Relaxed surfaces of PFCd2 (I41/amd)

Miller indices refer to the conventional cell with roughly a = 5.2 Å, c = 10.9 Å. A slab's termination, or an adsorbate's site, needn't be the most stable one. Unless it was free, the lattice is the bulk crystal's, which may come from another functional.

A (001) slab (12 Cd, 6 F and 6 P atoms), relaxed in r2SCAN+rVV10:
24
Lattice="5.1442 0 0 0 5.1442 0 0 0 27.8748" pbc="T T F"
P 2.572 2.572 6.528
Cd 0 2.572 6.901
Cd 2.572 0 7.067
F 0 0 7.241
F 0 2.572 9.211
Cd 2.572 2.572 9.228
Cd 0 0 9.694
P 2.572 0 9.773
P 0 0 12.419
Cd 2.572 0 12.527
Cd 0 2.572 12.766
F 2.572 2.572 12.91
F 2.572 0 14.965
Cd 0 0 15.109
Cd 2.572 2.572 15.348
P 0 2.572 15.456
P 2.572 2.572 18.102
Cd 0 2.572 18.18
Cd 2.572 0 18.646
F 0 0 18.664
F 0 2.572 20.634
Cd 2.572 2.572 20.808
Cd 0 0 20.974
P 2.572 0 21.347

A (100) slab (24 Cd, 12 F and 12 P atoms), relaxed in r2SCAN+rVV10 with the first 16 atoms held:
48
Lattice="5.1442 0 0 0 10.7476 0 0 0 27.2404" pbc="T T F"
P 0 0 12.334
Cd 0 2.717 12.334
P 2.572 2.687 12.334
F 0 5.374 12.334
Cd 2.572 5.404 12.334
Cd 0 8.031 12.334
F 2.572 8.061 12.334
Cd 2.572 10.717 12.334
Cd 0 0.03 14.906
F 2.572 0 14.906
F 0 2.687 14.906
Cd 2.572 2.657 14.906
Cd 0 5.344 14.906
P 2.572 5.374 14.906
P 0 8.061 14.906
Cd 2.572 8.091 14.906
P 2.572 2.903 7.023
F 0 5.868 6.988
F 2.572 7.572 6.98
P 0 10.538 7.022
Cd 2.572 0.178 7.095
Cd 0 2.522 7.135
Cd 2.572 5.418 7.209
Cd 0 8.022 7.21
F 2.572 0.202 9.559
F 0 2.492 9.58
Cd 2.572 2.692 9.66
Cd 0 10.742 9.657
Cd 0 5.373 9.825
P 2.572 5.4 9.822
P 0 8.04 9.823
Cd 2.572 8.069 9.817
P 0 0.026 17.419
Cd 2.572 -0.001 17.415
Cd 0 2.695 17.424
P 2.572 2.666 17.418
Cd 2.572 5.368 17.583
Cd 0 8.066 17.58
F 0 5.576 17.682
F 2.572 7.865 17.66
Cd 0 0.044 20.032
Cd 2.572 2.648 20.031
Cd 0 5.551 20.145
Cd 2.572 7.896 20.105
P 2.572 5.164 20.218
P 0 8.276 20.217
F 2.572 0.494 20.253
F 0 2.198 20.26

A (211) slab (28 Cd, 14 F and 14 P atoms), relaxed in r2SCAN+rVV10 with the first 20 atoms held:
56
Lattice="6.4891 0 0 0.3722 9.7414 0 0 0 29.5773" pbc="T T F"
P 1.206 0.757 12.258
Cd 4.611 5.612 12.252
Cd 3.456 2.17 12.827
P 0.372 7.025 12.82
F 5.656 3.551 13.383
Cd 2.622 8.438 13.389
F 4.45 0.078 13.945
Cd 1.367 4.933 13.939
Cd 0.161 1.459 14.501
P 3.617 6.346 14.507
P 2.411 2.872 15.07
Cd 5.867 7.759 15.076
Cd 4.661 4.285 15.639
F 1.578 9.14 15.632
Cd 3.406 0.78 16.188
F 0.372 5.667 16.195
P 5.656 2.193 16.757
Cd 2.572 7.048 16.751
Cd 1.417 3.606 17.326
P 4.822 8.461 17.319
Cd 3.1 6.862 6.948
F 5.006 2.507 7.26
P 3.92 8.976 7.746
Cd 6.598 3.738 7.855
P 2.093 5.049 8.14
Cd 5.573 0.534 8.366
F 0.932 1.648 8.634
Cd 3.567 3.329 9.14
Cd 5.032 7.229 9.228
F 0.62 8.448 9.485
Cd 2.613 9.711 9.906
P 5.524 4.9 10.024
Cd 1.465 6.169 10.461
P 4.444 1.437 10.606
F 3.354 7.503 11.017
Cd 0.186 2.891 11.252
F 2.178 4.201 11.728
Cd 5.89 9.16 11.811
Cd 0.138 0.058 17.766
F 3.85 5.017 17.85
Cd 5.842 6.327 18.326
F 2.674 1.716 18.56
P 1.584 7.781 18.972
Cd 4.562 3.049 19.117
P 0.504 4.319 19.553
Cd 3.787 9.248 19.671
F 5.408 0.77 20.092
Cd 0.996 1.989 20.349
Cd 2.461 5.889 20.438
F 5.096 7.571 20.943
Cd 0.455 8.684 21.212
P 3.935 4.169 21.437
Cd 5.919 5.48 21.722
P 2.108 0.242 21.831
F 1.022 6.711 22.317
Cd 2.928 2.356 22.63
